Relaxed structures: Pna21 CdP2(100) on R-3m Sr3V2O8(01-15)

4 cells of CdP2(100) on 2 of Sr3V2O8(01-15), with [010] along [2-1-10]; the film is strained by +3.3% and +1.4% in the plane and −2.0% along its normal. The learned potential PET-MAD placed the film on the substrate, for up to three pairs of terminations. DFT then relaxed up to 6 Å on each side of the interface, with the rest of the substrate held and the rest of the film rigid, and the same atoms of each slab alone.

The interface (32 Cd, 96 O, 64 P, 36 Sr and 24 V atoms), relaxed in r2SCAN+rVV10:
252
Lattice="5.5787 0 0 0 20.9652 0 0 0 50.4" pbc="T T F"
O 5.566 1.2 6.73
O 2.776 11.682 6.73
O 1.436 4.279 7.045
O 4.142 4.297 7.043
O 1.353 14.779 7.043
O 4.225 14.762 7.045
O 2.77 8.901 7.37
O 5.56 19.384 7.37
V 5.577 0.079 7.933
Sr 2.799 2.402 7.914
V 0.001 4.619 7.857
Sr 2.789 6.345 7.856
V 2.787 10.561 7.933
Sr 0.009 12.885 7.914
V 2.791 15.102 7.857
Sr 0 16.828 7.856
O 0.015 6.346 8.132
Sr 0.006 8.785 8.119
O 2.804 16.829 8.132
Sr 2.795 19.268 8.119
O 1.433 0.365 8.871
O 4.162 0.375 8.895
O 4.222 10.848 8.871
O 1.373 10.858 8.895
O 5.571 3.799 9.363
O 2.781 14.281 9.363
O 2.785 5.167 9.916
O 5.574 15.649 9.916
O 1.366 8.046 10.024
O 4.185 8.023 9.997
O 1.395 18.506 9.997
O 4.156 18.529 10.024
O 2.784 2.382 10.466
O 5.574 12.865 10.466
V 2.787 8.283 10.944
V 5.576 18.765 10.944
Sr 0.001 1.986 10.958
Sr 5.576 6.054 10.957
Sr 2.79 12.469 10.958
Sr 2.786 16.536 10.957
V 2.788 3.981 11.122
Sr 5.577 10.318 11.099
V 5.578 14.464 11.122
Sr 2.788 20.801 11.099
O 2.801 9.907 11.505
O 0.012 20.389 11.505
O 1.394 4.191 12.088
O 4.185 4.191 12.088
O 1.395 14.674 12.088
O 4.183 14.674 12.088
O 2.789 7.207 12.242
O 0 17.689 12.242
O 0 8.746 12.911
O 2.789 19.228 12.911
O 1.394 1.278 13.066
O 4.185 1.278 13.066
O 1.395 11.761 13.066
O 4.183 11.761 13.066
O 0 6.046 13.633
O 2.789 16.529 13.633
V 2.789 1.523 14.031
V 0 12.005 14.031
Sr 2.789 5.664 14.093
Sr 2.789 9.832 14.123
Sr 0 16.146 14.093
Sr 0 20.314 14.123
Sr 0 3.517 14.153
V 0 7.658 14.216
Sr 2.789 14 14.153
V 2.789 18.141 14.216
O 2.789 3.135 14.613
O 0 13.618 14.613
O 1.395 7.902 15.181
O 4.183 7.902 15.181
O 1.394 18.385 15.181
O 4.185 18.385 15.181
O 2.789 0.435 15.336
O 0 10.918 15.336
O 0 1.974 16.004
O 2.789 12.457 16.004
O 1.395 4.99 16.159
O 4.183 4.99 16.159
O 1.394 15.472 16.159
O 4.185 15.472 16.159
O 2.789 9.757 16.727
O 0 20.24 16.727
V 0 5.234 17.124
V 2.789 15.717 17.124
Sr 2.789 3.06 17.217
Sr 2.789 7.228 17.247
Sr 0 9.375 17.187
Sr 0 13.543 17.217
Sr 0 17.711 17.247
Sr 2.789 19.857 17.187
V 0 0.887 17.309
V 2.789 11.369 17.309
O 0 6.846 17.707
O 2.789 17.329 17.707
O 1.395 1.131 18.274
O 4.183 1.131 18.274
O 1.394 11.614 18.274
O 4.185 11.614 18.274
O 0 4.146 18.429
O 2.789 14.629 18.429
O 2.789 5.685 19.098
O 4.136 8.712 19.147
O 0 16.168 19.098
O 4.227 19.182 19.176
O 1.362 8.781 19.36
O 1.416 19.253 19.375
O 2.895 3.006 19.799
O 5.46 13.487 19.817
Sr 5.467 2.606 20.245
V 2.836 8.973 20.213
Sr 2.88 13.079 20.238
V 5.528 19.442 20.248
Sr 2.728 0.434 20.333
Sr 5.413 6.764 20.312
Sr 2.956 17.233 20.304
V 2.689 4.598 20.394
Sr 0.059 10.927 20.366
V 0.105 15.084 20.401
O 5.351 0.074 20.881
O 3.004 10.562 20.87
O 1.637 15.205 21.148
O 1.177 4.756 21.172
O 3.013 7.803 21.418
O 3.982 4.898 21.488
O 4.411 15.405 21.505
O 5.362 18.287 21.475
O 1.504 2.006 22.039
O 1.296 12.473 22.107
O 0.325 9.382 22.226
O 2.436 19.901 22.201
O 2.651 17.152 22.927
O 4.184 2.051 22.982
O 0.096 6.651 22.957
O 4.18 12.53 23.001
V 2.521 2.375 23.354
Sr 5.429 4.207 23.423
Sr 2.78 6.498 23.386
Sr 2.656 10.468 23.438
V 0.257 12.848 23.42
Sr 2.92 14.695 23.361
V 0.046 8.297 23.512
Sr 5.569 17.016 23.536
V 2.724 18.802 23.46
Sr 0.095 20.951 23.474
O 2.336 4.02 23.823
O 0.461 14.5 23.852
O 4.114 8.533 24.197
O 4.218 19.04 24.181
O 1.419 8.439 24.535
O 1.397 18.955 24.542
O 1.796 1.432 24.562
O 0.935 11.887 24.637
P 3.94 5.721 26.373
P 3.822 16.239 26.38
P 4.138 0.464 26.538
P 3.931 10.915 26.537
Cd 2.03 7.609 26.558
Cd 1.916 12.544 26.636
Cd 2.013 18.126 26.585
Cd 2.15 2.099 26.698
P 5.401 6.795 27.588
P 5.37 17.237 27.56
P 2.9 14.701 27.729
P 5.489 1.575 27.802
P 3.016 4.247 27.783
P 5.305 12.019 27.792
P 2.973 9.493 27.939
P 3.099 20.006 27.903
P 4.535 8.35 28.928
P 4.441 13.722 28.924
P 4.594 18.818 28.929
P 4.567 3.245 28.958
Cd 0.873 5.016 29.173
Cd 0.803 15.461 29.181
Cd 0.877 20.609 29.249
Cd 0.77 10.152 29.279
Cd 3.618 2.341 31.158
Cd 3.618 7.583 31.158
Cd 3.618 12.824 31.158
Cd 3.618 18.065 31.158
P 1.726 0.557 31.453
P 1.726 5.798 31.453
P 1.726 11.039 31.453
P 1.726 16.28 31.453
P 0.144 1.565 32.55
P 0.144 6.806 32.55
P 0.144 12.047 32.55
P 0.144 17.288 32.55
P 2.613 4.183 32.69
P 2.613 9.424 32.69
P 2.613 14.665 32.69
P 2.613 19.907 32.69
P 1.045 3.179 33.791
P 1.045 8.42 33.791
P 1.045 13.662 33.791
P 1.045 18.903 33.791
Cd 4.729 4.946 34.076
Cd 4.729 10.187 34.076
Cd 4.729 15.429 34.076
Cd 4.729 20.67 34.076
Cd 1.938 2.326 36.023
Cd 1.938 7.567 36.023
Cd 1.938 12.809 36.023
Cd 1.938 18.05 36.023
P 3.83 0.556 36.307
P 3.83 5.798 36.307
P 3.83 11.039 36.307
P 3.83 16.28 36.307
P 5.399 1.564 37.406
P 5.399 6.805 37.406
P 5.399 12.046 37.406
P 5.399 17.288 37.406
P 2.935 4.184 37.551
P 2.935 9.426 37.551
P 2.935 14.667 37.551
P 2.935 19.908 37.551
P 4.52 3.178 38.647
P 4.52 8.419 38.647
P 4.52 13.66 38.647
P 4.52 18.902 38.647
Cd 0.831 4.968 38.938
Cd 0.831 10.209 38.938
Cd 0.831 15.45 38.938
Cd 0.831 20.692 38.938
Cd 3.599 2.33 40.85
Cd 3.599 7.571 40.85
Cd 3.599 12.813 40.85
Cd 3.599 18.054 40.85
P 1.748 0.557 41.145
P 1.748 5.798 41.145
P 1.748 11.039 41.145
P 1.748 16.281 41.145
P 0.184 1.632 42.205
P 0.184 6.873 42.205
P 0.184 12.115 42.205
P 0.184 17.356 42.205
P 2.555 4.145 42.416
P 2.555 9.387 42.416
P 2.555 14.628 42.416
P 2.555 19.869 42.416
Cd 4.843 4.757 43.311
Cd 4.843 9.998 43.311
Cd 4.843 15.24 43.311
Cd 4.843 20.481 43.311
P 1.139 3.045 43.653
P 1.139 8.287 43.653
P 1.139 13.528 43.653
P 1.139 18.769 43.653

The strained slab of Pna21 CdP2(100) alone (32 Cd and 64 P atoms), relaxed in r2SCAN+rVV10:
96
Lattice="5.5787 0 0 0 20.9652 0 0 0 30.24" pbc="T T F"
P 3.979 0.418 6.481
P 3.981 5.659 6.484
P 3.982 10.901 6.484
P 3.981 16.143 6.483
Cd 2.095 2.12 6.818
Cd 2.098 7.361 6.819
Cd 2.098 12.603 6.819
Cd 2.097 17.845 6.818
P 5.385 1.523 7.734
P 5.388 6.765 7.735
P 5.389 12.007 7.735
P 5.388 17.248 7.734
P 3.009 4.247 7.93
P 3.01 9.49 7.931
P 3.011 14.732 7.931
P 3.01 19.973 7.93
P 4.561 3.166 9.008
P 4.561 8.407 9.008
P 4.561 13.649 9.009
P 4.561 18.89 9.008
Cd 0.844 4.949 9.3
Cd 0.845 10.191 9.3
Cd 0.845 15.432 9.3
Cd 0.844 20.674 9.3
Cd 3.651 2.335 11.23
Cd 3.651 7.577 11.23
Cd 3.651 12.818 11.23
Cd 3.651 18.059 11.23
P 1.759 0.551 11.525
P 1.759 5.792 11.525
P 1.759 11.033 11.525
P 1.759 16.274 11.525
P 0.177 1.559 12.622
P 0.177 6.8 12.622
P 0.177 12.041 12.622
P 0.177 17.282 12.622
P 2.647 4.177 12.761
P 2.647 9.418 12.761
P 2.647 14.659 12.761
P 2.647 19.901 12.761
P 1.079 3.173 13.863
P 1.079 8.414 13.863
P 1.079 13.656 13.863
P 1.079 18.897 13.863
Cd 4.762 4.94 14.148
Cd 4.762 10.181 14.148
Cd 4.762 15.423 14.148
Cd 4.762 20.664 14.148
Cd 1.971 2.32 16.095
Cd 1.971 7.561 16.095
Cd 1.971 12.803 16.095
Cd 1.971 18.044 16.095
P 3.863 0.55 16.379
P 3.863 5.792 16.379
P 3.863 11.033 16.379
P 3.863 16.274 16.379
P 5.432 1.558 17.478
P 5.432 6.799 17.478
P 5.432 12.04 17.478
P 5.432 17.282 17.478
P 2.969 4.178 17.623
P 2.969 9.42 17.623
P 2.969 14.661 17.623
P 2.969 19.902 17.623
P 4.553 3.172 18.719
P 4.553 8.413 18.719
P 4.553 13.655 18.719
P 4.553 18.896 18.719
Cd 0.864 4.962 19.01
Cd 0.864 10.203 19.01
Cd 0.864 15.444 19.01
Cd 0.864 20.686 19.01
Cd 3.632 2.324 20.922
Cd 3.632 7.565 20.922
Cd 3.632 12.807 20.922
Cd 3.632 18.048 20.922
P 1.781 0.551 21.217
P 1.781 5.792 21.217
P 1.781 11.033 21.217
P 1.781 16.275 21.217
P 0.218 1.626 22.277
P 0.218 6.867 22.277
P 0.218 12.109 22.277
P 0.218 17.35 22.277
P 2.588 4.139 22.488
P 2.588 9.381 22.488
P 2.588 14.622 22.488
P 2.588 19.863 22.488
Cd 4.876 4.751 23.382
Cd 4.876 9.992 23.382
Cd 4.876 15.234 23.382
Cd 4.876 20.475 23.382
P 1.172 3.039 23.725
P 1.172 8.28 23.725
P 1.172 13.522 23.725
P 1.172 18.763 23.725
